Relaxed point defects in NaBeAlTe3 (Cc)

Each is one defect in a periodic cell, named by the atoms that it adds and removes. Nearby atoms may have rearranged, and its site needn't be the most stable one. Unless it was free, the lattice is the bulk crystal's, which may come from another functional.

Li in place of one Be atom (Al8Be7LiNa8Te24, charge +1), relaxed in r2SCAN+rVV10:
48
Lattice="0.0118 -7.744 -6.884 0.0118 7.744 -6.884 13.277 0 0.0471" pbc="T T T"
Te 10.55 -0.992 -12.734
Te 2.665 -1.189 -12.587
Al 2.558 1.36 -11.923
Na 6.916 0.973 -11.806
Li 11.436 1.34 -11.738
Te 4.111 -2.802 -9.305
Te 4.15 4.887 -9.332
Te 10.646 1.029 -9.18
Te 2.605 1.258 -9.249
Te 9.26 -2.656 -9.138
Te 13.138 -2.035 -9.083
Te 9.253 5.053 -9.116
Na 0.038 -5.07 -8.968
Te 6.509 1.671 -8.847
Na 13.217 2.505 -8.486
Na 6.607 -1.34 -8.446
Al 2.219 -1.224 -8.414
Al 8.875 -5.14 -8.338
Be 4.499 -5.011 -8.327
Be 4.374 2.692 -8.298
Be 11.031 -1.164 -8.233
Al 8.839 2.603 -8.232
Te 0.371 -5.433 -5.903
Te 4.602 -4.981 -5.876
Te 3.874 2.891 -5.908
Te 2.622 -1.303 -5.782
Te 10.817 -1.115 -5.768
Te 9.241 -5.019 -5.736
Te 6.516 5.809 -5.697
Te 9.286 2.567 -5.609
Na 6.471 1.459 -5.509
Te 6.557 -1.53 -5.386
Te 13.17 2.102 -5.396
Na 13.163 5.208 -5.412
Na 13.28 -2.641 -4.96
Be 4.509 -2.727 -4.915
Al 8.838 -2.603 -4.903
Al 2.23 1.145 -4.874
Al 8.85 5.051 -4.878
Be 11.065 1.075 -4.77
Be 4.389 5.037 -4.839
Te 10.778 0.991 -2.309
Te 2.699 1.172 -2.279
Te 6.564 1.837 -2.349
Te 13.205 -2.224 -1.946
Na 6.611 -1.163 -1.884
Al 2.284 -1.297 -1.436
Be 11.059 -1.264 -1.342

Li in place of one Be atom (Al16Be15LiNa16Te48, charge -1), relaxed in r2SCAN+rVV10:
96
Lattice="13.277 -7.744 0.0471 -13.277 -7.744 -0.0471 0.0235 -7.744 -13.768" pbc="T T T"
Te -2.403 -16.716 -12.86
Te -9.071 -12.68 -12.825
Te 4.443 -12.663 -12.776
Te -2.466 -8.805 -12.79
Te -4.017 -12.762 -12.735
Te 2.653 -16.679 -12.65
Te 9.248 -12.917 -12.634
Te 2.708 -8.975 -12.647
Te -0.04 -21.089 -12.449
Te -6.622 -17.152 -12.402
Te 6.545 -17.161 -12.407
Te 0.231 -13.195 -12.423
Na -6.556 -14.17 -11.963
Na 0.043 -10.273 -11.998
Al -4.284 -18.154 -11.874
Na 0.052 -18.101 -11.94
Al -10.967 -14.233 -11.878
Al 2.487 -14.143 -11.854
Al -4.396 -10.352 -11.875
Be 4.426 -18.196 -11.778
Li -2.047 -14.332 -11.818
Na 6.73 -14.27 -11.789
Be 11.093 -14.34 -11.738
Be 4.539 -10.449 -11.749
Te 4.105 -18.329 -9.346
Te -2.592 -14.478 -9.259
Te -10.622 -14.275 -9.253
Te 4.165 -10.57 -9.321
Te -2.467 -6.713 -9.347
Te -3.907 -18.174 -9.233
Te 2.759 -14.26 -9.21
Te -3.962 -10.425 -9.245
Te -0.058 -17.562 -8.934
Te -6.721 -13.732 -8.932
Na -0.008 -12.974 -8.909
Te -0.057 -9.91 -8.943
Te 6.611 -13.769 -8.818
Na -6.639 -9.069 -8.754
Na 6.704 -9.017 -8.729
Na 0.013 -5.095 -8.67
Al 2.301 -16.71 -8.35
Al 2.288 -9.006 -8.359
Al -4.349 -12.878 -8.312
Al 8.974 -12.868 -8.305
Be -8.862 -12.76 -8.325
Be -2.204 -8.912 -8.313
Be -2.204 -16.6 -8.227
Be 4.464 -12.747 -8.243
Te -9.189 -12.627 -5.912
Te -2.532 -8.791 -5.889
Te -2.481 -16.552 -5.82
Te 4.123 -12.644 -5.834
Te 2.669 -16.684 -5.734
Te -0.076 -13.397 -5.71
Te -3.993 -12.841 -5.708
Te 9.333 -12.831 -5.693
Te -6.713 -9.528 -5.677
Te 2.675 -8.949 -5.744
Te 6.575 -9.528 -5.632
Te -0.076 -5.656 -5.598
Na 6.649 -14.262 -5.351
Na -6.683 -14.248 -5.435
Na -0.007 -10.389 -5.37
Na 0.022 -18.134 -5.244
Be -2.166 -14.321 -4.869
Al 2.231 -14.207 -4.922
Be -8.818 -10.436 -4.89
Al -4.397 -10.367 -4.934
Al 8.897 -10.351 -4.885
Al 2.257 -6.48 -4.898
Be 4.457 -10.441 -4.842
Be -2.19 -6.601 -4.833
Te -9.072 -10.514 -2.464
Te -2.408 -14.396 -2.435
Te 4.153 -10.528 -2.421
Te -2.521 -6.68 -2.42
Te 2.6 -14.241 -2.302
Te -4.029 -10.39 -2.33
Te 9.258 -10.344 -2.282
Te -0.05 -9.783 -2.305
Te 2.667 -6.461 -2.289
Te -6.744 -5.954 -2.321
Te 6.597 -5.978 -2.296
Te -0.061 -2.134 -2.174
Na 0.017 -12.739 -1.697
Na -6.617 -8.906 -1.681
Na 6.618 -8.933 -1.693
Na -0.02 -5.128 -1.663
Al -4.371 -12.897 -1.545
Be 4.439 -12.766 -1.453
Al -11.012 -9 -1.54
Al 2.257 -8.957 -1.502
Be -2.199 -8.95 -1.477
Al -4.441 -5.089 -1.532
Be 4.538 -5.008 -1.451
Be 11.102 -8.887 -1.404
